Relaxed structures from a DFT study of Zr on Ga's site at the intrinsic stacking fault on (111) in GaN (F-43m)

They can include metastable forms and reference structures, such as a clean host or a free molecule. Learned potentials proposed many of the starting structures, and made any amorphous part.

A guest at one site (Ga95N96Zr, charge +1), relaxed in r2SCAN:
192
Lattice="9.543 -5.5097 0 0 11.0193 0 0 0 20.7713" pbc="T T T"
Ga 4.772 -2.755 0
Ga 7.954 -2.756 0.003
Ga 0 0 0.004
Ga 3.181 0 0.004
Ga 6.363 0 0
Ga 1.591 2.755 0.004
Ga 4.77 2.754 0.003
Ga 7.952 2.755 0
Ga 0 5.51 0
Ga 3.181 5.51 0
Ga 6.362 5.509 0
Ga 1.591 8.266 0.003
N 4.772 -2.755 1.949
N 6.362 0 1.949
N 7.953 2.755 1.949
N 0 5.509 1.949
N 3.181 5.509 1.949
N 6.363 5.51 1.949
N 7.955 -2.756 1.953
N 0.001 0 1.954
N 3.181 0 1.954
N 1.591 2.754 1.954
N 4.769 2.753 1.953
N 1.591 8.267 1.954
Ga 6.362 -3.673 2.589
Ga 1.591 -0.916 2.597
Ga 4.773 -0.919 2.591
Ga 7.952 -0.918 2.589
Ga 0.002 1.835 2.597
Ga 3.18 1.835 2.597
Ga 6.363 1.837 2.589
Ga 1.591 4.592 2.591
Ga 4.772 4.592 2.589
Ga 7.952 4.591 2.591
Ga 0 7.345 2.589
Ga 3.181 7.345 2.589
N 6.36 -3.671 4.541
N 4.772 -0.918 4.545
N 7.95 -0.917 4.541
N 6.365 1.839 4.541
N 1.591 4.591 4.545
N 4.775 4.592 4.541
N 7.953 4.591 4.545
N 0.001 7.343 4.541
N 3.181 7.343 4.541
N 1.591 -0.915 4.556
N 0.003 1.835 4.556
N 3.179 1.835 4.556
Ga 6.362 -1.836 5.183
Ga 9.539 -1.831 5.177
Ga 1.591 0.918 5.199
Ga 4.779 0.92 5.177
Ga 7.953 0.918 5.181
Ga 3.186 3.678 5.177
Ga 6.363 3.673 5.183
Ga 9.541 3.666 5.177
Ga 1.591 6.428 5.183
Ga 4.772 6.428 5.181
Ga 7.946 6.429 5.177
Ga 3.184 9.176 5.177
N 6.364 -1.838 7.139
N 9.533 -1.826 7.132
N 4.786 0.922 7.132
N 7.953 0.918 7.134
N 3.191 3.683 7.132
N 6.361 3.672 7.14
N 9.539 3.659 7.132
N 1.591 6.43 7.14
N 4.772 6.428 7.134
N 7.939 6.431 7.132
N 3.185 9.169 7.132
N 1.591 0.918 7.194
Ga 3.221 -0.023 7.74
Ga 1.591 2.8 7.74
Ga 9.504 5.487 7.74
Ga 7.952 -2.754 7.781
Ga 6.373 -0.004 7.78
Ga 9.541 0.011 7.78
Ga 7.945 2.748 7.78
Ga 4.773 2.755 7.782
Ga 3.183 5.52 7.78
Ga 6.352 5.506 7.78
Ga 1.591 8.263 7.782
Ga 4.78 8.257 7.78
N 7.961 -2.759 9.738
N 3.281 -0.058 9.705
N 6.386 -0.01 9.733
N 9.54 0.025 9.733
N 7.932 2.739 9.733
N 4.764 2.75 9.738
N 1.591 2.87 9.705
N 3.185 5.535 9.733
N 6.339 5.5 9.733
N 9.443 5.452 9.705
N 4.792 8.249 9.733
N 1.591 8.274 9.738
Zr 1.591 0.918 10.34
Ga 6.366 -1.839 10.388
Ga 9.512 -1.783 10.393
Ga 4.834 0.918 10.393
Ga 7.953 0.918 10.393
Ga 9.513 3.619 10.393
Ga 3.212 3.726 10.393
Ga 6.358 3.671 10.388
Ga 1.591 6.432 10.388
Ga 4.772 6.428 10.393
Ga 7.891 6.428 10.393
Ga 3.212 9.129 10.393
N 3.184 -1.838 12.336
N 6.364 -1.838 12.334
N 4.774 0.917 12.336
N 7.953 0.918 12.337
N 0 3.676 12.336
N 3.181 3.676 12.336
N 6.361 3.672 12.334
N 9.541 3.671 12.336
N 1.591 6.43 12.334
N 4.772 6.428 12.337
N 7.95 6.426 12.336
N 1.591 0.918 12.397
Ga 4.779 -2.759 12.993
Ga 7.951 -2.754 12.991
Ga 3.212 -0.018 13.022
Ga 6.369 -0.005 12.993
Ga 1.591 2.79 13.022
Ga 4.774 2.756 12.991
Ga 7.945 2.751 12.993
Ga 0 5.518 12.993
Ga 3.181 5.518 12.993
Ga 6.355 5.505 12.993
Ga 9.512 5.492 13.022
Ga 1.591 8.262 12.991
N 4.774 -2.755 14.935
N 7.954 -2.756 14.932
N 3.186 -0.003 14.949
N 6.363 -0.002 14.935
N 1.591 2.76 14.949
N 4.77 2.754 14.932
N 7.951 2.754 14.935
N 0.001 5.511 14.935
N 3.18 5.511 14.934
N 6.361 5.508 14.934
N 9.538 5.507 14.949
N 1.591 8.266 14.932
Ga 6.363 -3.675 15.588
Ga 9.541 -3.672 15.594
Ga 4.78 -0.923 15.597
Ga 7.955 -0.919 15.588
Ga 3.184 1.838 15.594
Ga 6.361 1.835 15.588
Ga 1.591 4.6 15.597
Ga 4.77 4.591 15.588
Ga 7.945 4.587 15.597
Ga 0 7.348 15.588
Ga 3.182 7.348 15.588
Ga 1.591 10.098 15.594
N 6.363 -3.674 17.531
N 1.591 -0.918 17.535
N 4.774 -0.92 17.536
N 7.954 -0.919 17.531
N 0 1.836 17.535
N 3.181 1.836 17.535
N 6.361 1.836 17.531
N 1.591 4.594 17.536
N 4.771 4.591 17.531
N 7.951 4.59 17.536
N 0 7.347 17.531
N 3.181 7.347 17.531
Ga 7.952 -4.592 18.183
Ga 3.182 -1.837 18.183
Ga 6.365 -1.838 18.183
Ga 1.591 0.918 18.184
Ga 4.772 0.918 18.183
Ga 7.953 0.918 18.18
Ga 0 3.674 18.183
Ga 3.181 3.674 18.183
Ga 6.36 3.671 18.183
Ga 1.591 6.431 18.183
Ga 4.772 6.428 18.18
Ga 0 9.182 18.183
N 7.953 -4.592 20.129
N 3.181 -1.836 20.129
N 6.364 -1.838 20.128
N 1.591 0.918 20.13
N 4.771 0.918 20.129
N 7.953 0.918 20.126
N 0.001 3.673 20.129
N 3.181 3.673 20.129
N 6.36 3.672 20.128
N 1.591 6.43 20.128
N 4.772 6.428 20.126
N 0 9.183 20.129

A guest at one site (Ga95N96Zr, charge +1), relaxed in r2SCAN:
192
Lattice="9.543 -5.5097 0 0 11.0193 0 0 0 20.7713" pbc="T T T"
N 4.765 -2.751 1.944
N 7.952 -2.756 1.946
N 0 0 1.947
N 3.181 0.001 1.946
N 1.592 2.754 1.946
N 4.778 2.758 1.944
N 7.954 2.754 1.946
N 0 5.502 1.944
N 6.363 5.511 1.946
N 1.59 8.264 1.946
N 6.362 0 1.951
N 3.181 5.51 1.951
Ga 6.354 -3.669 2.574
Ga 1.592 -0.919 2.578
Ga 4.77 -0.917 2.587
Ga 7.952 -0.921 2.588
Ga 0.001 1.838 2.578
Ga 3.19 1.841 2.573
Ga 6.365 1.837 2.588
Ga 1.592 4.589 2.588
Ga 4.774 4.593 2.588
Ga 7.952 4.59 2.578
Ga 0.001 7.337 2.574
Ga 3.179 7.347 2.588
N 6.345 -3.663 4.527
N 1.589 -0.917 4.543
N 4.767 -0.914 4.544
N 7.952 -0.925 4.544
N 0.001 1.834 4.543
N 3.199 1.847 4.527
N 6.369 1.839 4.544
N 1.592 4.584 4.544
N 4.777 4.596 4.544
N 7.955 4.592 4.543
N 0 7.326 4.527
N 3.175 7.349 4.544
Ga 7.927 -4.576 5.133
Ga 1.617 0.933 5.133
Ga 0.001 9.152 5.134
Ga 3.182 -1.837 5.186
Ga 6.355 -1.831 5.181
Ga 4.78 0.922 5.181
Ga 7.952 0.909 5.181
Ga 0.001 3.673 5.186
Ga 3.189 3.678 5.181
Ga 6.362 3.673 5.185
Ga 1.592 6.419 5.181
Ga 4.764 6.431 5.181
N 7.869 -4.543 7.106
N 3.175 -1.833 7.144
N 6.344 -1.824 7.136
N 4.792 0.928 7.136
N 7.952 0.896 7.136
N 1.675 0.967 7.106
N 0.001 3.666 7.144
N 3.2 3.685 7.136
N 6.369 3.677 7.144
N 1.593 6.405 7.136
N 4.752 6.438 7.136
N 0.001 9.085 7.106
Ga 4.768 -2.753 7.796
Ga 7.924 -2.705 7.796
Zr 0.001 0 7.793
Ga 3.239 0 7.796
Ga 6.363 0 7.795
Ga 7.924 2.705 7.796
Ga 1.62 2.805 7.796
Ga 4.776 2.757 7.796
Ga 0.001 5.505 7.796
Ga 3.182 5.51 7.795
Ga 6.305 5.509 7.796
Ga 1.62 8.215 7.796
N 4.77 -2.754 9.741
N 7.951 -2.755 9.74
N 3.182 0.002 9.74
N 6.363 0 9.74
N 1.593 2.755 9.74
N 4.773 2.755 9.741
N 7.954 2.753 9.74
N 0.001 5.508 9.741
N 3.182 5.51 9.74
N 6.361 5.511 9.741
N 1.59 8.263 9.74
N 0 0 9.839
Ga 7.916 -4.57 10.439
Ga 3.183 -1.837 10.399
Ga 6.356 -1.832 10.4
Ga 1.628 0.939 10.439
Ga 4.779 0.921 10.4
Ga 7.952 0.91 10.399
Ga 0 3.675 10.399
Ga 3.188 3.678 10.4
Ga 6.361 3.672 10.399
Ga 1.592 6.42 10.399
Ga 4.765 6.431 10.4
Ga 0 9.14 10.439
N 3.18 -1.836 12.34
N 6.362 -1.836 12.339
N 4.772 0.918 12.339
N 7.952 0.917 12.339
N 0 3.672 12.34
N 3.182 3.673 12.339
N 6.363 3.674 12.34
N 1.591 6.427 12.339
N 4.771 6.428 12.34
N 7.946 -4.588 12.361
N 1.598 0.922 12.361
N 0 9.175 12.361
Ga 4.772 -2.755 12.992
Ga 7.951 -2.747 13.001
Ga 0 0 12.995
Ga 3.189 -0.003 13.001
Ga 6.362 0 12.992
Ga 7.947 2.749 13.001
Ga 1.592 2.763 13.001
Ga 4.771 2.754 12.992
Ga 0 5.51 12.992
Ga 3.181 5.509 12.992
Ga 6.355 5.507 13.001
Ga 1.597 8.259 13.001
N 4.772 -2.755 14.934
N 7.953 -2.753 14.94
N 0 0 14.936
N 3.183 -0.001 14.94
N 6.362 0 14.935
N 1.591 2.757 14.94
N 4.771 2.754 14.934
N 7.951 2.753 14.94
N 0 5.51 14.934
N 3.181 5.509 14.935
N 6.36 5.508 14.94
N 1.593 8.263 14.94
Ga 6.362 -3.673 15.587
Ga 1.591 -0.919 15.587
Ga 4.774 -0.92 15.587
Ga 7.953 -0.916 15.587
Ga 0 1.837 15.587
Ga 3.182 1.837 15.587
Ga 6.36 1.835 15.587
Ga 1.591 4.593 15.587
Ga 4.77 4.59 15.587
Ga 7.953 4.591 15.587
Ga 0 7.346 15.587
Ga 3.183 7.345 15.587
N 6.362 -3.673 17.532
N 1.591 -0.918 17.531
N 4.773 -0.919 17.532
N 7.953 -0.918 17.532
N 0 1.836 17.531
N 3.182 1.837 17.532
N 6.362 1.836 17.532
N 1.591 4.592 17.532
N 4.771 4.591 17.532
N 7.953 4.591 17.531
N 0 7.346 17.532
N 3.182 7.346 17.532
Ga 7.953 -4.592 18.176
Ga 3.181 -1.837 18.175
Ga 6.363 -1.837 18.177
Ga 1.591 0.918 18.176
Ga 4.772 0.918 18.177
Ga 7.953 0.918 18.177
Ga 0 3.673 18.175
Ga 3.181 3.673 18.177
Ga 6.363 3.673 18.175
Ga 1.591 6.428 18.177
Ga 4.772 6.427 18.177
Ga 0 9.183 18.176
N 7.953 -4.592 20.125
N 3.18 -1.836 20.123
N 6.362 -1.836 20.126
N 1.591 0.918 20.125
N 4.773 0.918 20.126
N 7.953 0.917 20.126
N 0 3.671 20.123
N 3.182 3.673 20.126
N 6.364 3.674 20.123
N 1.591 6.427 20.126
N 4.771 6.428 20.126
N 0 9.183 20.125
Ga 4.77 -2.754 20.764
Ga 7.953 -2.755 20.764
Ga 0 0 20.764
Ga 3.182 0 20.764
Ga 6.362 0 20.768
Ga 1.591 2.755 20.764
Ga 4.774 2.756 20.764
Ga 7.953 2.754 20.764
Ga 0 5.507 20.764
Ga 3.181 5.509 20.768
Ga 6.362 5.51 20.764
Ga 1.591 8.264 20.764

A guest at one site (Ga95N96Zr, charge +1), relaxed in r2SCAN:
192
Lattice="9.543 -5.5097 0 0 11.0193 0 0 0 20.7713" pbc="T T T"
Ga 4.775 -2.757 0.009
Ga 7.953 -2.755 0.009
Ga 0.001 0 0.01
Ga 3.182 -0.001 0.009
Ga 6.363 0 0.005
Ga 1.591 2.755 0.009
Ga 4.769 2.753 0.009
Ga 7.953 2.755 0.009
Ga 0.001 5.513 0.009
Ga 3.182 5.509 0.005
Ga 6.362 5.509 0.009
Ga 1.592 8.264 0.009
N 4.774 -2.756 1.955
N 7.954 -2.755 1.955
N 0.001 0 1.956
N 3.181 -0.001 1.955
N 6.363 0 1.951
N 1.59 2.754 1.955
N 4.77 2.753 1.955
N 7.953 2.755 1.955
N 0.001 5.512 1.955
N 3.182 5.509 1.951
N 6.363 5.509 1.955
N 1.591 8.265 1.955
Ga 6.364 -3.674 2.601
Ga 1.591 -0.918 2.602
Ga 4.773 -0.919 2.597
Ga 7.953 -0.918 2.597
Ga 0.001 1.836 2.602
Ga 3.18 1.835 2.601
Ga 6.362 1.836 2.597
Ga 1.591 4.592 2.597
Ga 4.771 4.591 2.597
Ga 7.954 4.591 2.602
Ga 0.001 7.348 2.601
Ga 3.182 7.345 2.597
N 4.773 -0.918 4.546
N 7.953 -0.918 4.546
N 6.363 1.836 4.546
N 1.592 4.591 4.546
N 4.772 4.591 4.546
N 3.182 7.346 4.546
N 6.365 -3.675 4.552
N 1.591 -0.918 4.553
N 0.001 1.836 4.553
N 3.179 1.835 4.552
N 7.954 4.592 4.553
N 0.001 7.349 4.552
Ga 7.955 -4.593 5.196
Ga 3.184 -1.838 5.186
Ga 6.362 -1.836 5.187
Ga 1.59 0.917 5.196
Ga 4.773 0.918 5.187
Ga 7.953 0.918 5.187
Ga 0.001 3.675 5.186
Ga 3.182 3.673 5.187
Ga 6.361 3.672 5.186
Ga 1.592 6.427 5.187
Ga 4.772 6.428 5.187
Ga 0.001 9.184 5.196
N 3.185 -1.838 7.139
N 6.361 -1.836 7.139
N 4.774 0.919 7.139
N 7.953 0.916 7.139
N 0.001 3.676 7.139
N 3.183 3.674 7.139
N 6.36 3.671 7.139
N 1.591 6.426 7.139
N 4.771 6.429 7.139
N 7.955 -4.593 7.156
N 1.589 0.917 7.156
N 0.001 9.185 7.156
Ga 4.774 -2.756 7.782
Ga 7.953 -2.746 7.775
Ga 0.001 0 7.799
Ga 3.19 -0.004 7.775
Ga 6.363 0 7.78
Ga 7.946 2.75 7.775
Ga 1.592 2.763 7.775
Ga 4.771 2.754 7.782
Ga 0.001 5.511 7.782
Ga 3.182 5.509 7.78
Ga 6.355 5.506 7.775
Ga 1.598 8.259 7.775
N 4.772 -2.755 9.736
N 7.95 -2.74 9.729
N 3.196 -0.005 9.729
N 6.363 0 9.732
N 7.942 2.745 9.729
N 1.594 2.77 9.729
N 4.772 2.754 9.736
N 0.001 5.51 9.736
N 3.182 5.509 9.732
N 6.348 5.505 9.729
N 1.603 8.254 9.729
N 0.001 0 9.791
Ga 7.914 -4.569 10.332
Ga 1.631 0.941 10.331
Ga 0.001 9.137 10.332
Ga 3.184 -1.838 10.375
Ga 6.355 -1.83 10.375
Ga 4.782 0.921 10.375
Ga 7.951 0.908 10.375
Ga 0.001 3.676 10.375
Ga 3.189 3.68 10.375
Ga 6.36 3.671 10.375
Ga 1.594 6.418 10.375
Ga 4.763 6.43 10.375
N 7.854 -4.534 12.298
N 3.175 -1.833 12.331
N 6.344 -1.822 12.328
N 4.795 0.927 12.328
N 7.949 0.894 12.328
N 1.691 0.976 12.298
N 0.001 3.666 12.331
N 3.2 3.688 12.328
N 6.369 3.676 12.331
N 1.595 6.404 12.328
N 4.75 6.437 12.328
N 0 9.068 12.298
Zr 0.001 0 12.931
Ga 4.769 -2.754 12.982
Ga 7.925 -2.7 12.986
Ga 3.243 -0.004 12.986
Ga 6.363 0 12.986
Ga 7.919 2.703 12.986
Ga 1.619 2.809 12.986
Ga 4.775 2.756 12.982
Ga 0.001 5.506 12.982
Ga 3.182 5.509 12.986
Ga 6.301 5.506 12.986
Ga 1.625 8.213 12.986
N 4.772 -2.755 14.929
N 7.953 -2.753 14.93
N 3.184 -0.001 14.93
N 6.363 0 14.933
N 1.591 2.757 14.93
N 4.772 2.754 14.929
N 7.951 2.753 14.93
N 0.001 5.51 14.929
N 3.181 5.509 14.933
N 6.36 5.509 14.93
N 1.593 8.263 14.93
N 0 0 14.995
Ga 6.36 -3.672 15.587
Ga 1.62 -0.935 15.619
Ga 4.778 -0.922 15.591
Ga 7.953 -0.911 15.591
Ga 3.184 1.838 15.587
Ga 6.356 1.832 15.591
Ga 0 1.87 15.619
Ga 1.591 4.599 15.591
Ga 4.766 4.587 15.591
Ga 7.924 4.574 15.619
Ga 0.001 7.343 15.587
Ga 3.188 7.342 15.591
N 6.364 -3.674 17.529
N 1.596 -0.922 17.546
N 4.773 -0.92 17.532
N 7.954 -0.917 17.532
N 0 1.842 17.546
N 3.18 1.836 17.529
N 6.361 1.836 17.532
N 1.59 4.593 17.532
N 4.771 4.59 17.532
N 7.948 4.588 17.546
N 0.001 7.347 17.529
N 3.183 7.346 17.532
Ga 7.95 -4.59 18.191
Ga 3.189 -1.841 18.194
Ga 6.364 -1.837 18.185
Ga 1.594 0.92 18.191
Ga 4.771 0.917 18.185
Ga 7.952 0.92 18.185
Ga 0.001 3.682 18.194
Ga 3.18 3.672 18.185
Ga 6.355 3.668 18.194
Ga 1.592 6.429 18.185
Ga 4.773 6.426 18.185
Ga 0.001 9.179 18.191
N 7.953 -4.592 20.132
N 3.184 -1.838 20.134
N 6.364 -1.838 20.128
N 1.591 0.918 20.132
N 4.771 0.917 20.128
N 7.953 0.919 20.128
N 0.001 3.675 20.134
N 3.18 3.672 20.128
N 6.36 3.672 20.134
N 1.591 6.429 20.128
N 4.773 6.427 20.128
N 0.001 9.182 20.132

A guest at one site (Ga95N96Zr, charge +1), relaxed in r2SCAN:
192
Lattice="9.543 -5.5097 0 0 11.0193 0 0 0 20.7713" pbc="T T T"
N 4.766 -2.752 1.947
N 7.935 -2.744 1.93
N 0.002 0.002 1.946
N 3.18 0.002 1.946
N 6.357 0.005 1.947
N 9.542 -0.006 1.947
N 1.591 2.754 1.946
N 4.789 2.765 1.93
N 7.959 2.758 1.947
N 3.182 5.504 1.947
N 6.367 5.514 1.947
N 1.591 8.245 1.93
Ga 9.517 -3.657 2.536
Ga 3.208 1.852 2.536
Ga 1.591 10.071 2.536
Ga 6.354 -3.669 2.585
Ga 4.773 -0.918 2.588
Ga 7.946 -0.912 2.585
Ga 6.37 1.84 2.585
Ga 9.542 1.829 2.585
Ga 1.591 4.593 2.588
Ga 4.778 4.597 2.585
Ga 7.952 4.591 2.588
Ga 3.182 7.338 2.585
N 9.459 -3.624 4.51
N 4.767 -0.915 4.546
N 7.935 -0.906 4.54
N 6.381 1.846 4.54
N 9.541 1.816 4.54
N 3.265 1.886 4.51
N 1.591 4.587 4.546
N 4.789 4.604 4.54
N 7.957 4.594 4.546
N 3.183 7.326 4.54
N 6.343 7.356 4.54
N 1.591 10.005 4.51
Ga 6.36 -1.835 5.198
Ga 9.518 -1.785 5.198
Zr 1.591 0.919 5.194
Ga 4.829 0.915 5.198
Ga 7.953 0.919 5.198
Ga 9.511 3.626 5.198
Ga 3.207 3.725 5.198
Ga 6.364 3.675 5.198
Ga 1.591 6.426 5.198
Ga 4.772 6.429 5.198
Ga 7.895 6.425 5.198
Ga 3.213 9.136 5.198
N 7.952 -4.591 7.144
N 3.182 -1.836 7.144
N 6.363 -1.836 7.144
N 4.772 0.918 7.144
N 7.953 0.919 7.144
N 0 3.674 7.144
N 3.181 3.674 7.144
N 6.362 3.673 7.144
N 1.591 6.429 7.144
N 4.772 6.429 7.144
N -0.001 9.183 7.144
N 1.591 0.919 7.247
Ga 4.777 -2.759 7.805
Ga 7.95 -2.753 7.805
Ga 3.216 -0.02 7.845
Ga 6.369 -0.002 7.805
Ga 1.591 2.796 7.845
Ga 4.774 2.757 7.805
Ga 7.947 2.751 7.805
Ga -0.001 5.517 7.805
Ga 3.182 5.517 7.805
Ga 6.356 5.508 7.805
Ga 9.508 5.49 7.845
Ga 1.591 8.262 7.805
N 4.772 -2.755 9.745
N 7.953 -2.755 9.745
N 6.363 0.001 9.745
N 4.771 2.755 9.745
N 7.952 2.755 9.745
N 0 5.511 9.745
N 3.181 5.511 9.745
N 6.362 5.51 9.745
N 1.591 8.266 9.745
N 3.188 -0.003 9.766
N 1.591 2.764 9.766
N 9.536 5.506 9.766
Ga 7.945 -4.588 10.408
Ga 6.362 -1.836 10.399
Ga 9.537 -1.831 10.408
Ga 1.591 0.919 10.402
Ga 4.779 0.922 10.408
Ga 7.953 0.919 10.399
Ga 3.188 3.679 10.408
Ga 6.363 3.674 10.399
Ga 9.542 3.666 10.408
Ga 1.591 6.428 10.399
Ga 4.772 6.429 10.399
Ga 3.182 9.175 10.408
N 7.951 -4.59 12.345
N 6.362 -1.836 12.34
N 9.541 -1.835 12.345
N 1.591 0.919 12.341
N 4.773 0.92 12.345
N 7.953 0.919 12.34
N 3.183 3.675 12.345
N 6.363 3.674 12.34
N 1.591 6.428 12.34
N 4.772 6.429 12.34
N 0 9.181 12.345
N 3.181 9.181 12.345
Ga 4.773 -2.755 12.989
Ga 7.951 -2.753 12.992
Ga 0 0 12.988
Ga 3.181 0 12.988
Ga 6.364 0 12.989
Ga 1.591 2.756 12.988
Ga 4.773 2.756 12.992
Ga 7.952 2.754 12.989
Ga 0 5.512 12.989
Ga 3.181 5.512 12.989
Ga 6.361 5.51 12.989
Ga 1.591 8.263 12.992
N 4.772 -2.755 14.934
N 7.952 -2.754 14.936
N 0 0.001 14.933
N 3.181 0.001 14.933
N 6.363 0.001 14.934
N 1.591 2.755 14.933
N 4.772 2.756 14.936
N 7.952 2.755 14.934
N 0 5.511 14.934
N 3.181 5.511 14.934
N 6.362 5.51 14.934
N 1.591 8.264 14.936
Ga 6.362 -3.673 15.58
Ga 1.591 -0.918 15.578
Ga 4.771 -0.918 15.577
Ga 7.953 -0.917 15.58
Ga 0 1.837 15.578
Ga 3.181 1.837 15.578
Ga 6.363 1.837 15.58
Ga 1.591 4.592 15.577
Ga 4.772 4.592 15.58
Ga 7.953 4.592 15.577
Ga 0 7.347 15.58
Ga 3.182 7.347 15.58
N 6.361 -3.672 17.529
N 1.591 -0.918 17.528
N 4.77 -0.917 17.526
N 7.952 -0.917 17.529
N 0 1.837 17.528
N 3.181 1.837 17.528
N 6.363 1.837 17.529
N 1.591 4.59 17.526
N 4.772 4.592 17.529
N 7.954 4.593 17.526
N 0 7.346 17.529
N 3.181 7.346 17.529
Ga 7.953 -4.591 18.167
Ga 3.181 -1.836 18.167
Ga 6.36 -1.834 18.167
Ga 1.591 0.919 18.167
Ga 4.772 0.919 18.167
Ga 7.953 0.919 18.172
Ga 0 3.674 18.167
Ga 3.181 3.674 18.167
Ga 6.365 3.675 18.167
Ga 1.591 6.426 18.167
Ga 4.772 6.429 18.172
Ga 0 9.183 18.167
N 7.953 -4.589 20.121
N 3.18 -1.837 20.121
N 6.356 -1.832 20.119
N 9.542 -1.837 20.121
N 1.591 0.919 20.122
N 4.772 0.92 20.121
N 7.953 0.919 20.125
N 3.182 3.673 20.121
N 6.369 3.677 20.119
N 1.591 6.421 20.119
N 4.772 6.429 20.125
N 0.002 9.183 20.121
Ga 7.945 -2.749 20.748
Ga 4.78 2.76 20.748
Ga 1.591 8.256 20.748
Ga 9.542 -5.51 20.752
Ga 4.769 -2.754 20.762
Ga 3.183 0 20.752
Ga 6.361 0.002 20.762
Ga 1.591 2.757 20.752
Ga 7.955 2.756 20.762
Ga -0.001 5.508 20.762
Ga 3.182 5.508 20.762
Ga 6.364 5.512 20.762
